Relaxed surfaces of Na2Mg5Al18O32F2 (R-3m)

Miller indices refer to the conventional cell with roughly a = 5.7 Å, c = 66.5 Å. A slab's termination, or an adsorbate's site, needn't be the most stable one. Unless it was free, the lattice is the bulk crystal's, which may come from another functional.

A (0001) slab (18 Al, 2 F, 5 Mg, 2 Na and 32 O atoms), relaxed in r2SCAN:
59
Lattice="5.6793 0 0 -2.8396 4.9184 0 0 0 35.3902" pbc="T T F"
F 0 0 7.408
Na 2.84 1.639 8.007
Al 0 0 9.11
O 1.443 0.833 9.684
O 4.236 0.833 9.684
O 2.84 3.252 9.684
O 0 3.279 9.768
Al -1.406 2.467 10.644
Al 1.406 2.467 10.644
Al 0 4.903 10.644
O 2.84 1.639 11.629
O 0 1.819 11.884
O -1.264 4.009 11.884
O 1.264 4.009 11.884
Mg 0 0 12.422
Al 0 3.279 12.991
Mg 2.84 1.639 13.539
O -1.265 2.549 14.33
O 1.265 2.549 14.33
O 0 4.74 14.33
O 0 0 14.458
Al 0 1.646 15.348
Al -1.414 4.095 15.348
Al 1.414 4.095 15.348
O 1.379 0.796 16.448
O 4.3 0.796 16.448
O 2.84 3.326 16.448
O 0 3.279 16.524
Al 2.84 1.639 17.043
Mg 0 0 17.695
Al 0 3.279 18.347
O 0 1.593 18.942
O 2.84 1.639 18.866
O -1.46 4.122 18.942
O 1.46 4.122 18.942
Al 1.426 0.823 20.043
Al 4.253 0.823 20.043
Al 2.84 3.272 20.043
O 0 0 20.932
O 2.84 0.179 21.061
O 1.575 2.37 21.061
O 4.105 2.37 21.061
Mg 0 3.279 21.851
Al 2.84 1.639 22.399
Mg 0 0 22.968
O 1.575 0.91 23.506
O 4.104 0.91 23.506
O 2.84 3.099 23.506
O 0 3.279 23.761
Al 2.84 0.016 24.747
Al 1.433 2.451 24.747
Al 4.246 2.451 24.747
O 2.84 1.639 25.622
O 0 1.666 25.707
O -1.397 4.085 25.707
O 1.397 4.085 25.707
Al 0 0 26.28
Na 0 3.279 27.384
F 0 0 27.982

A (10-17) slab (54 Al, 6 F, 15 Mg, 6 Na and 96 O atoms), relaxed in r2SCAN:
177
Lattice="5.6793 0 0 -2.8396 24.9731 0 0 0 27.5449" pbc="T T F"
O 0 0.48 7.415
O 2.84 0.274 7.542
O 2.84 2.718 7.521
Al 1.409 1.631 7.701
Al 4.27 1.631 7.701
Mg 0 17.169 7.828
O 0 2.835 7.931
O -1.398 15.4 8.009
O 1.398 15.4 8.009
O 2.84 6.22 8.058
Na 2.84 13.468 8.12
O 0 6.079 8.296
O -1.622 17.963 8.422
O 1.622 17.963 8.422
Al 1.431 7.296 8.499
Al 4.248 7.296 8.499
Al 2.84 16.462 8.467
Al 0 23.866 8.513
Mg 2.84 4.379 8.622
O 0 8.515 8.624
O 2.84 8.58 8.576
Al 2.84 19.337 8.747
O -1.621 20.717 8.71
O 1.621 20.717 8.71
Al 0 15.02 9.021
F 2.84 11.474 9.066
Al 2.84 21.938 9.147
O -1.493 23.378 9.265
O 1.493 23.378 9.265
Mg 2.84 24.926 9.336
O 1.378 1.431 9.628
O 4.301 1.431 9.628
F 0 13.452 9.644
Al 0 2.862 9.723
Mg 0 20.503 9.739
Al 2.84 9.868 9.751
O 1.292 4.158 10.073
O 4.388 4.158 10.073
Al 0 5.619 10.07
O 0 16.364 10.181
O 1.246 6.999 10.342
O 4.433 6.999 10.342
O 2.84 16.421 10.251
Al 0 8.5 10.49
O 2.84 18.902 10.532
Al 2.84 1.34 10.609
Al -1.435 17.591 10.572
Al 1.435 17.591 10.572
Na 0 11.552 10.671
O 1.403 9.755 10.772
O 4.277 9.755 10.772
O 0 18.805 10.759
O 2.84 22.048 10.982
O 0 22.016 11.136
Al -1.421 23.232 11.263
Al 1.421 23.232 11.263
Mg 2.84 6.892 11.356
O 2.84 24.545 11.392
O 0 24.626 11.37
O 0 2.559 11.792
O 2.84 2.643 11.811
Al 1.413 3.955 11.92
Al 4.266 3.955 11.92
Mg 2.84 20.281 11.885
O 0 5.148 12.033
O 2.84 5.126 12.277
O 0 8.425 12.422
O -1.389 17.457 12.418
O 1.389 17.457 12.418
Al 0 0.925 12.596
Na 0 15.641 12.573
O 2.84 8.277 12.681
Al 1.44 9.655 12.656
Al 4.239 9.655 12.656
Al 0 18.742 12.735
O 0 10.89 12.905
O -1.26 20.186 12.928
O 1.26 20.186 12.928
O 2.84 10.829 12.976
Al 0 21.539 13.05
O -1.26 23.042 13.096
O 1.26 23.042 13.096
Mg 0 6.686 13.253
F 0 13.679 13.397
Al 2.84 17.373 13.416
Al 0 24.394 13.416
O 1.465 0.767 13.615
O 4.214 0.767 13.615
Mg 2.84 2.26 13.772
O 1.465 3.754 13.93
O 4.214 3.754 13.93
Al 2.84 5.1 14.128
Al 0 12.121 14.129
F 2.84 15.814 14.148
Mg 2.84 22.808 14.292
O 1.58 6.452 14.448
O 4.1 6.452 14.448
Al 2.84 7.955 14.495
O 1.58 9.307 14.617
O 4.099 9.307 14.617
O 2.84 18.603 14.64
O 0 18.665 14.569
Al 2.84 10.751 14.81
Al 0 3.595 14.949
Al -1.399 19.839 14.888
Al 1.399 19.839 14.888
O 0 21.217 14.864
Na 2.84 13.852 14.972
O 1.45 12.036 15.127
O 4.229 12.036 15.127
O 2.84 21.069 15.123
O 0 24.368 15.268
O 2.84 24.346 15.512
Al 1.413 0.565 15.625
Al 4.266 0.565 15.625
O 2.84 1.878 15.734
Mg 0 9.212 15.66
O 0 1.962 15.753
O 0 4.949 16.153
O 2.84 4.867 16.175
Mg 0 22.601 16.189
Al 1.419 6.261 16.281
Al 4.26 6.261 16.281
O 2.84 7.477 16.409
O 0 7.446 16.563
O 2.84 10.688 16.786
O -1.437 19.739 16.773
O 1.437 19.739 16.773
Al 2.84 3.181 16.936
Na 2.84 17.941 16.874
O 0 10.592 17.013
Al 1.404 11.903 16.973
Al 4.275 11.903 16.973
Al 2.84 20.993 17.055
O -1.593 22.494 17.203
O 1.593 22.494 17.203
O 0 13.072 17.294
O 2.84 13.129 17.364
O 1.292 0.362 17.471
O 4.388 0.362 17.471
Al 2.84 23.875 17.475
Al 0 1.658 17.822
Mg 2.84 8.991 17.806
Al 0 19.625 17.794
O 1.378 3.09 17.917
O 4.301 3.09 17.917
F 2.84 16.041 17.901
Mg 0 4.568 18.209
O 1.346 6.116 18.28
O 4.333 6.116 18.28
Al 0 7.555 18.398
Al 2.84 14.474 18.524
F 0 18.02 18.479
O 1.218 8.777 18.835
O 4.461 8.777 18.835
Al 0 10.157 18.797
Mg 2.84 0.141 18.923
O 2.84 20.979 18.921
Al 2.84 5.628 19.032
O 0 20.914 18.969
Al -1.409 22.198 19.045
Al 1.409 22.198 19.045
O -1.217 11.53 19.123
O 1.217 11.53 19.123
Al 0 13.032 19.078
O 2.84 23.415 19.249
Na 0 16.025 19.425
O -1.441 14.093 19.536
O 1.441 14.093 19.536
O 0 23.274 19.487
O 0 1.686 19.614
Mg 2.84 12.325 19.717
Al 1.409 2.89 19.844
Al 4.27 2.89 19.844
O 2.84 1.802 20.024
O 2.84 4.246 20.003
O 0 4.04 20.13

A (1 0 -1 10) slab (54 Al, 6 F, 15 Mg, 6 Na and 96 O atoms), relaxed in r2SCAN:
177
Lattice="5.6793 0 0 0 27.5815 0 0 0 27.3063" pbc="T T F"
O 0 2.944 7.384
F 0 8.162 7.42
O 0 26.992 7.417
O 0 5.348 7.51
O 2.84 2.884 7.626
Al 1.401 4.088 7.642
Al 4.278 4.088 7.642
O 2.84 5.351 7.564
Na 2.84 7.719 7.675
O 2.84 24.77 7.686
O 0 24.587 7.843
Al 1.43 25.95 7.775
Al 4.249 25.95 7.775
O 2.84 27.178 7.804
Mg 0 1.222 8.238
Al 0 6.812 8.472
Al 0 23.388 9.032
O 1.458 6.88 9.445
O 4.221 6.88 9.445
Mg 0 16.725 9.391
Al 2.84 2.687 9.458
O 1.595 4.096 9.503
O 4.084 4.096 9.503
Al 2.84 5.58 9.458
Al 2.84 27.497 9.568
O 1.55 1.256 9.694
O 4.129 1.256 9.694
O 1.619 20.334 9.734
O 4.06 20.334 9.734
Mg 2.84 24.572 9.671
O 1.461 26.076 9.709
O 4.219 26.076 9.709
O 1.398 14.992 9.854
O 4.281 14.992 9.854
O 1.624 17.581 9.864
O 4.055 17.581 9.864
O 1.494 23.04 9.855
O 4.185 23.04 9.855
Al 2.84 18.984 9.987
Al 2.84 21.606 9.975
Al 2.84 16.12 10.148
Na 2.84 13.138 10.197
Mg 0 4.182 10.527
Al 0 26.145 10.694
Mg 0 20.284 10.793
Al 0 14.786 10.912
O 2.84 5.868 11.321
Al 1.414 7.165 11.309
Al 4.265 7.165 11.309
O 2.84 8.383 11.412
F 2.84 11.31 11.445
O 2.84 2.56 11.464
O 0 8.347 11.452
Al 1.427 1.365 11.552
Al 4.253 1.365 11.552
O 0 5.783 11.568
O 0 0.052 11.656
O 0 2.577 11.704
O 0 24.613 11.725
O 2.84 27.546 11.653
F 0 13.331 11.767
O 2.84 18.828 11.819
O 2.84 22.002 11.769
O 2.84 24.533 11.759
O 0 16.272 11.875
O 2.84 16.338 11.92
O 0 22.001 11.92
Al 1.42 23.214 11.852
Al 4.259 23.214 11.852
Al 1.438 17.546 12.081
Al 4.241 17.546 12.081
O 0 18.765 12.064
Mg 2.84 4.286 12.415
Al 2.84 9.827 12.358
Al 2.84 26.068 12.718
Na 0 11.601 12.98
Mg 2.84 20.397 12.955
O 1.254 7.105 13.327
O 4.425 7.105 13.327
Al 0 8.551 13.273
Al 0 5.754 13.406
O 1.396 9.884 13.385
O 4.283 9.884 13.385
Al 0 2.864 13.533
O 1.374 1.498 13.559
O 4.305 1.498 13.559
O 1.258 4.25 13.618
O 4.422 4.25 13.618
Mg 0 0 13.653
O 1.258 23.332 13.688
O 4.422 23.332 13.688
O 1.374 26.083 13.747
O 4.305 26.083 13.747
Al 0 24.718 13.773
O 1.396 17.698 13.921
O 4.283 17.698 13.921
Al 0 21.827 13.901
Al 0 19.03 14.033
O 1.254 20.477 13.98
O 4.425 20.477 13.98
Na 0 15.98 14.327
Mg 2.84 7.184 14.351
Al 2.84 1.514 14.589
Al 2.84 17.755 14.948
Mg 2.84 23.296 14.891
O 0 8.816 15.242
Al 1.438 10.035 15.225
Al 4.241 10.035 15.225
O 0 5.581 15.386
O 2.84 11.244 15.387
O 0 11.309 15.432
O 2.84 3.048 15.547
Al 1.42 4.367 15.455
Al 4.259 4.367 15.455
O 2.84 5.579 15.537
O 2.84 8.753 15.488
F 0 14.251 15.539
O 0 2.969 15.582
O 0 25.004 15.603
O 2.84 0.036 15.653
O 0 21.798 15.738
O 0 27.529 15.65
O 2.84 25.022 15.842
Al 1.427 26.217 15.755
Al 4.253 26.217 15.755
F 2.84 16.272 15.861
O 0 19.235 15.854
O 2.84 19.198 15.894
Al 1.414 20.416 15.997
Al 4.265 20.416 15.997
O 2.84 21.713 15.985
Al 0 12.795 16.395
Mg 0 7.297 16.514
Al 0 1.436 16.613
Mg 0 23.4 16.78
Na 2.84 14.443 17.109
Al 2.84 11.462 17.159
Al 2.84 5.975 17.332
Al 2.84 8.598 17.319
O 1.624 10 17.442
O 4.055 10 17.442
O 1.494 4.542 17.451
O 4.185 4.542 17.451
O 1.398 12.589 17.453
O 4.281 12.589 17.453
O 1.461 1.506 17.598
O 4.219 1.506 17.598
Mg 2.84 3.01 17.636
O 1.619 7.247 17.572
O 4.06 7.247 17.572
O 1.55 26.325 17.612
O 4.129 26.325 17.612
Al 2.84 0.084 17.739
Al 2.84 22.002 17.849
O 1.595 23.485 17.803
O 4.084 23.485 17.803
Al 2.84 24.894 17.848
Mg 0 10.856 17.916
O 1.458 20.702 17.861
O 4.221 20.702 17.861
Al 0 4.194 18.274
Al 0 20.77 18.834
Mg 0 26.359 19.068
O 2.84 0.403 19.502
Al 1.43 1.631 19.531
Al 4.249 1.631 19.531
O 0 2.994 19.463
O 2.84 2.811 19.62
Na 2.84 19.863 19.631
O 2.84 22.231 19.742
Al 1.401 23.494 19.664
Al 4.278 23.494 19.664
O 2.84 24.698 19.68
O 0 22.234 19.796
O 0 0.589 19.889
F 0 19.419 19.887
O 0 24.638 19.922

A (10-14) slab (54 Al, 6 F, 15 Mg, 6 Na and 96 O atoms), relaxed in r2SCAN with the first 69 atoms held:
177
Lattice="5.6793 0 0 0 23.1292 0 0 0 28.9696" pbc="T T F"
O 0 10.341 11.644
Al 1.433 11.482 12.127
Al 4.246 11.482 12.127
Mg 0 14.494 12.099
O 1.46 17.524 12.082
O 4.219 17.524 12.082
O 0 2.099 12.344
O 2.84 12.857 12.396
Mg 2.84 18.946 12.492
O 2.84 1.905 12.589
O 0 12.663 12.64
Mg 0 0.268 12.886
Al 1.433 3.28 12.858
Al 4.246 3.28 12.858
O 1.46 20.368 12.902
O 4.219 20.368 12.902
O 0 4.421 13.341
O 2.84 4.348 13.389
O 2.84 15.842 13.41
Al 2.84 21.664 13.406
O 0 15.768 13.618
Na 0 9.155 13.678
Al 1.414 16.928 13.948
Al 4.266 16.928 13.948
Al 0 20.036 13.88
O 1.398 11.027 13.965
O 4.282 11.027 13.965
Mg 2.84 13.89 13.987
O 1.575 22.896 13.982
O 4.105 22.896 13.982
Al 2.84 1.257 14.303
F 0 7.074 14.293
O 2.84 18.201 14.373
O 0 18.288 14.397
Al 0 12.186 14.507
O 1.575 2.526 14.689
O 4.104 2.526 14.689
Al 0 5.424 14.781
Al 2.84 10.733 14.921
O 1.264 13.63 15.012
O 4.415 13.63 15.012
Al 2.84 3.97 15.194
O 2.84 20.998 15.305
O 0 21.085 15.328
F 2.84 9.083 15.409
Al 0 14.899 15.398
Mg 0 2.266 15.714
O 1.442 5.129 15.736
O 4.237 5.129 15.736
O 1.265 16.39 15.719
O 4.414 16.39 15.719
Al 2.84 19.25 15.822
Al 1.426 22.358 15.754
Al 4.253 22.358 15.754
Na 2.84 7.002 16.024
O 2.84 0.388 16.083
O 0 0.315 16.291
O 0 11.809 16.312
Al 0 17.622 16.296
O 2.84 11.735 16.361
Al 1.406 12.877 16.843
Al 4.273 12.877 16.843
Mg 2.84 15.889 16.815
O 1.379 18.918 16.799
O 4.3 18.918 16.799
O 2.84 3.494 17.061
O 0 14.251 17.113
Mg 0 20.34 17.209
O 0 3.3 17.305
O 2.825 0.748 7.612
O 5.666 0.549 7.829
O 5.251 12.779 7.799
O 2.647 11.356 8.061
Mg 5.294 17.316 8.127
Mg 1.461 12.842 8.22
O 0.075 15.252 8.23
O 1.189 18.912 8.176
O 4.211 18.946 8.244
Mg 2.796 22.095 8.234
Al 1.413 1.737 8.279
Al 4.24 1.736 8.279
Al 4.313 11.531 8.511
O 2.828 2.946 8.615
O 5.668 2.884 8.639
O 2.69 14.352 8.742
Al 5.6 20.024 8.801
Al 4.513 14.14 8.929
Al 2.682 18.637 9.107
Na 3.087 7.748 9.165
O 4.296 9.904 9.215
O 1.21 21.435 9.187
O 4.394 21.452 9.187
Al 1.442 15.71 9.358
O 1.41 9.177 9.5
Al 5.66 22.904 9.508
F 2.814 5.666 9.599
O 2.794 16.942 9.647
Al 2.418 10.573 9.739
O 0.231 16.986 9.846
O 1.251 1.056 10.005
O 4.406 1.064 10.007
Al 2.827 4.003 10.016
O 4.187 12.547 10.047
O 1.525 12.205 10.25
Al 5.562 9.282 10.258
Al 5.67 2.555 10.488
O 2.785 19.715 10.602
F 4.996 7.696 10.674
Al 2.763 13.525 10.716
O 5.628 19.66 10.665
O 4.133 14.886 10.897
Mg 2.829 0.844 11.04
O 1.389 3.709 10.995
O 4.268 3.707 10.994
O 1.599 14.955 11.012
Al 1.39 20.949 11.029
Al 4.232 20.95 11.026
Al 0.018 17.922 11.202
Na 5.626 5.608 11.272
O 5.657 22.125 11.328
O 2.867 10.47 11.521
Al 2.964 16.236 11.452
O 2.822 22.051 11.565
O 2.832 14.033 17.372
Mg 2.843 1.672 17.566
Al 1.412 4.67 17.569
Al 4.261 4.669 17.569
O 1.377 21.767 17.615
O 4.309 21.765 17.618
O 5.674 5.741 18.037
O 2.834 5.798 18.071
O 0.022 17.232 18.139
Al 0.005 23.072 18.106
O 2.917 17.195 18.304
Na 2.93 10.425 18.38
O 1.266 1.193 18.621
O 4.42 1.188 18.622
O 1.385 12.293 18.628
Al 1.453 18.325 18.644
Al 4.292 18.369 18.642
Al 2.842 21.495 18.606
O 4.223 12.471 18.707
Mg 0.085 15.289 18.795
O 2.85 19.712 19.048
Al 0.002 2.655 19.058
O 0.029 19.575 19.114
F 2.836 8.393 19.19
Al 2.596 13.443 19.26
O 1.254 3.921 19.459
O 4.421 3.914 19.452
Al 2.825 6.702 19.616
Al 5.653 11.864 19.575
O 1.819 15.084 19.557
F 5.532 10.161 19.692
Al 5.669 5.451 19.809
Al 2.932 16.364 19.991
O 0.018 22.434 20.019
O 2.845 22.539 20.03
O 4.4 15.272 20.255
Al 1.481 0.716 20.361
Al 4.201 0.717 20.363
Mg 2.84 3.623 20.481
O 1.353 6.38 20.482
O 4.29 6.355 20.489
O 1.653 17.717 20.455
O 4.068 17.825 20.458
Al 0.028 20.776 20.583
Na 5.645 8.186 20.681
O 0.001 1.66 20.802
Al 2.879 19.293 20.875
O 2.84 1.703 20.988
O 2.87 13.095 20.979
O 0.054 12.7 21.084
Al 4.408 13.711 21.079
Mg 0.04 18.417 21.318
O 1.366 20.04 21.459
O 4.366 20.087 21.473

A (11-23) slab (72 Al, 8 F, 20 Mg, 8 Na and 128 O atoms), relaxed in r2SCAN:
236
Lattice="9.8368 0 0 -1.6395 22.3611 0 0 0 25.8821" pbc="T T F"
Na -0.117 11.451 7.464
O 6.771 13.526 7.515
O 1.537 12.954 7.614
O -0.16 15.2 7.644
O 4.421 0.587 7.666
O 7.742 1.372 7.828
O 5.233 15.744 7.811
O -1.526 22.015 7.795
O 2.281 2.407 7.93
Al 0.909 1.29 8.048
Al 8.215 14.257 8.017
Mg 3.469 16.362 7.968
Al 5.989 1.292 8.072
O 6.698 4.274 8.125
O 7.805 17.93 8.094
O 3.423 18.332 8.146
O 1.121 5.082 8.348
Mg -0.358 16.995 8.259
Al 6.54 16.709 8.378
O 8.828 6.858 8.513
O 3.974 7.041 8.457
Al 7.531 5.721 8.648
O 1.425 20.241 8.574
O 6.271 20.231 8.596
Al 2.551 6.115 8.732
Al 2.645 12.285 8.707
Al -0.163 21.017 8.691
Al 6.591 22.135 8.734
Al 5.683 14.048 8.832
Al 0.871 14.164 8.823
Al 4.851 19.16 8.776
Mg 2.988 21.425 8.833
F 2.94 10.653 8.927
O 4.113 13.173 8.942
Al 3.416 1.47 9.039
O -0.727 13.069 8.964
Mg 8.082 3.019 9.127
O 7.48 15.467 9.137
O 1.916 0.274 9.231
O 2.319 15.424 9.162
O 0.171 2.326 9.292
O 4.797 22.33 9.27
O 5.092 2.252 9.358
Al 1.71 3.67 9.351
Mg 5.179 4.272 9.397
O 5.764 17.851 9.535
O 3.271 4.682 9.613
O 0.797 17.782 9.628
Al 2.27 18.898 9.55
Al 7.346 18.981 9.585
Al 0.055 5.981 9.736
O 6.458 6.548 9.843
Al 4.869 7.332 9.91
O -0.963 19.975 9.885
O 8.419 4.787 9.954
Na 7.953 8.437 9.952
F 8.195 10.673 9.953
O 3.87 19.982 9.995
O 1.65 6.873 10.081
F 5.356 8.965 10.195
Na 4.962 11.105 10.212
O 1.81 13.063 10.185
Al 8.178 12.366 10.283
O 6.54 12.981 10.254
O 9.081 0.098 10.402
O 4.157 0.095 10.472
O 2.447 2.267 10.51
Al 3.387 14.044 10.499
O 4.975 14.971 10.465
O 0.224 15.11 10.502
Al 0.929 1.212 10.641
Al 5.754 1.054 10.678
Al 1.617 16.309 10.695
Mg 8.297 15.795 10.849
O 7.302 2.1 10.869
O 1.052 4.553 10.888
O 2.996 17.622 10.855
O 8.152 17.795 10.914
Mg 4.794 16.814 10.979
Al -0.051 18.667 11.118
O 5.832 4.476 11.248
Al 2.432 5.73 11.319
Al 7.418 5.665 11.323
O 1.53 19.782 11.323
O 6.545 19.755 11.277
O 4.068 6.689 11.377
O 8.963 6.754 11.351
Al 4.877 20.38 11.457
Mg 8.163 21 11.524
O -0.763 12.74 11.727
O 4.158 12.833 11.669
Al 1.635 21.591 11.712
Al 0.835 13.743 11.757
Al 5.806 13.765 11.807
O 2.424 15.025 11.766
O -0.027 22.224 11.85
Al 8.247 0.934 11.918
O 4.952 22.116 11.894
O 0.062 1.836 12.157
O 5.134 1.915 12.216
Mg 3.329 2.706 12.174
O 7.292 14.935 12.151
O 0.84 17.378 12.15
Al 6.578 3.204 12.306
Mg 0.026 3.841 12.318
O 5.776 17.383 12.518
Al 2.401 18.427 12.455
Al 7.301 18.45 12.462
O 8.03 4.319 12.595
O 3.275 4.582 12.598
Al 4.936 5.555 12.605
O -0.87 19.533 12.624
F 3.28 10.375 12.684
O 4.02 19.474 12.736
O 6.547 6.427 12.774
O 1.615 6.474 12.866
Al -0.053 7.057 12.857
Na 3.223 8.224 12.872
Na 0.056 10.892 13.01
Al 3.331 12.059 13.025
O 1.664 12.641 13.016
O 6.568 12.688 13.108
O 7.457 22.002 13.146
F -0.001 8.741 13.198
Al 8.179 13.56 13.277
O 0.004 14.533 13.284
O 5.085 14.797 13.287
O 2.509 21.944 13.258
Al 0.877 0.688 13.427
Al 5.815 0.666 13.42
O 7.339 1.733 13.364
Mg 3.253 15.275 13.565
Al 6.538 15.911 13.576
O 2.439 1.738 13.732
O 5.823 4.181 13.731
Mg -0.05 16.41 13.708
O 7.982 17.2 13.666
O 3.217 17.28 13.725
Al 4.869 18.182 13.964
O 1.666 19.253 14.032
O 6.524 19.361 13.988
O 0.855 4.091 14.116
Al 2.444 5.373 14.125
Al 7.31 5.351 14.075
O 8.957 6.283 14.213
O 4.042 6.376 14.155
Al 0.004 19.886 14.17
Mg 3.313 20.476 14.358
Al 6.599 21.097 14.425
O -0.789 12.427 14.506
O 4.152 12.362 14.531
Al 0.847 13.385 14.563
Al 5.697 13.451 14.559
O 7.284 14.64 14.634
O 0.11 21.695 14.559
O 4.931 21.722 14.605
Al 3.33 0.449 14.764
Mg 8.322 2.302 14.903
O 4.964 1.32 14.968
O 0.283 1.494 15.027
Mg 4.819 3.321 15.034
O 2.227 14.563 14.994
O 5.813 17.015 15.013
Al 1.661 2.807 15.187
Al 2.35 17.903 15.241
Al 7.362 18.062 15.204
O 3.055 4.005 15.38
O 8.141 4.145 15.417
Al -0.108 5.071 15.383
O 0.831 16.848 15.372
O -0.878 19.02 15.41
O 4.034 19.017 15.48
O 6.576 6.134 15.628
Al 4.938 6.749 15.599
O 1.469 6.052 15.698
Na 8.154 8.01 15.67
F 7.76 10.151 15.687
O 1.629 12.243 15.801
F 4.921 8.443 15.929
Na 5.163 10.678 15.93
O 4.697 14.328 15.928
O 7.606 21.494 15.887
Al 8.247 11.784 15.972
O 6.657 12.568 16.039
O 2.602 21.502 15.997
Al 3.224 13.135 16.147
Al 5.77 0.134 16.298
Al 1.009 0.218 16.332
O 2.482 1.334 16.254
O 7.351 1.265 16.347
O 0.008 14.434 16.269
Mg 7.937 14.844 16.485
Al 1.569 15.446 16.531
O 8.024 16.864 16.524
O 3.108 16.789 16.591
O 6.68 19.147 16.612
O 5.636 3.649 16.745
O 0.959 3.691 16.72
O 1.363 18.841 16.651
Mg 5.034 16.096 16.755
Al -0.137 17.645 16.843
O 9.003 5.942 16.94
O 4.006 6.046 16.919
Al 7.433 5.068 17.05
F 0.339 8.463 16.955
Mg -1.348 20.052 17.049
Al 2.408 4.951 17.059
Al 4.885 19.342 17.149
Al 6.625 22.317 17.106
Al 0.634 6.83 17.175
Al 0.728 13 17.15
Al 5.585 13.395 17.234
Al 1.803 20.46 17.191
O 0.215 21.236 17.309
O 5.206 21.245 17.286
O -0.695 12.075 17.425
O 4.288 12.257 17.369
Al 6.576 2.406 17.504
O 2.158 14.033 17.534
Mg 3.637 2.121 17.623
O 9.692 0.784 17.736
O 5.311 1.186 17.789
O 6.418 14.841 17.757
Al 2.37 17.825 17.834
Al 7.127 17.824 17.81
Mg -0.19 2.754 17.914
Al 4.901 4.859 17.865
O 0.998 16.709 17.952
O 7.883 3.371 18.071
O 5.374 17.743 18.055
O 3.166 19.462 18.088
O 3.439 3.915 18.238
O -1.142 18.529 18.216
O 1.742 6.161 18.269
O 6.345 5.59 18.368
Na 3.396 7.665 18.418
